Relaxed crystal structures

Sr2Sb2O2Se3 (C2/m), relaxed in PBE:
{"group": "C2/m", "cell": {"a": 13.56, "b": 4.066, "c": 9.651, "beta": 123.85}, "sites": [["Sr", "4i", 0.1029, 0, 0.3937], ["Sb", "4i", 0.309, 0, 0.8551], ["O", "4i", 0.3136, 0, 0.6528], ["Se", "2a", 0, 0, 0], ["Se", "4i", 0.3684, 0, 0.2942]]}

SrSeO3 (P21/m), relaxed in PBE:
{"group": "P2_1/m", "cell": {"a": 4.489, "b": 5.59, "c": 6.825, "beta": 110.33}, "sites": [["Sr", "2e", 0.3484, 0.25, 0.6951], ["Se", "2e", 0.0956, 0.25, 0.1583], ["O", "2e", 0.4382, 0.25, 0.1005], ["O", "4f", 0.1577, 0.0117, 0.3296]]}

Sr2SiSe4 (P21/m), relaxed in PBE:
{"group": "P2_1/m", "cell": {"a": 6.985, "b": 7.025, "c": 8.578, "beta": 107.88}, "sites": [["Sr", "2e", 0.7597, 0.25, 0.5655], ["Sr", "2e", 0.7266, 0.25, 0.0538], ["Si", "2e", 0.2756, 0.25, 0.1988], ["Se", "2e", 0.1051, 0.25, 0.9259], ["Se", "2e", 0.0861, 0.25, 0.3748], ["Se", "4f", 0.4935, 0.9979, 0.2588]]}

SrZrSe3 (Pnma), relaxed in PBE:
{"group": "Pnma", "cell": {"a": 9.062, "b": 3.986, "c": 14.621}, "sites": [["Sr", "4c", 0.4419, 0.25, 0.8213], ["Zr", "4c", 0.1707, 0.25, 0.0566], ["Se", "4c", 0.2894, 0.25, 0.2182], ["Se", "4c", 0.1607, 0.25, 0.4856], ["Se", "4c", 0.0172, 0.25, 0.8928]]}

SrSeO3 (Pnma), relaxed in PBE:
{"group": "Pnma", "cell": {"a": 12.806, "b": 5.591, "c": 4.489}, "sites": [["Sr", "4c", 0.3475, 0.25, 0.9894], ["Se", "4c", 0.0792, 0.25, 0.0133], ["O", "4c", 0.0499, 0.25, 0.3861], ["O", "8d", 0.1648, 0.0117, 0.9861]]}

SrSeO3 (Pnma), relaxed in PBE:
{"group": "Pnma", "cell": {"a": 6.874, "b": 8.951, "c": 5.625}, "sites": [["Sr", "4b", 0, 0, 0.5], ["Se", "4c", 0.0382, 0.25, 0.9859], ["O", "4c", 0.086, 0.25, 0.2872], ["O", "8d", 0.171, 0.1, 0.8791]]}

SrSeO3 (P21/c), relaxed in PBE:
{"group": "P2_1/n", "cell": {"a": 7.272, "b": 7.307, "c": 6.945, "beta": 111.2}, "sites": [["Sr", "4e", 0.2638, 0.1686, 0.0922], ["Se", "4e", 0.3234, 0.162, 0.6153], ["O", "4e", 0.2278, 1.0115, 0.4154], ["O", "4e", 0.3822, 0.3338, 0.4764], ["O", "4e", 0.1357, 0.2556, 0.6774]]}

SrSeO3 (P21/c), relaxed in PBE:
{"group": "P2_1/n", "cell": {"a": 6.848, "b": 7.172, "c": 7.058, "beta": 104.6}, "sites": [["Sr", "4e", 0.2762, 0.1302, 0.1208], ["Se", "4e", 0.2455, 0.1598, 0.591], ["O", "4e", 0.2168, 0.9768, 0.4304], ["O", "4e", 0.39, 0.3067, 0.4835], ["O", "4e", 0.4088, 0.0816, 0.8027]]}
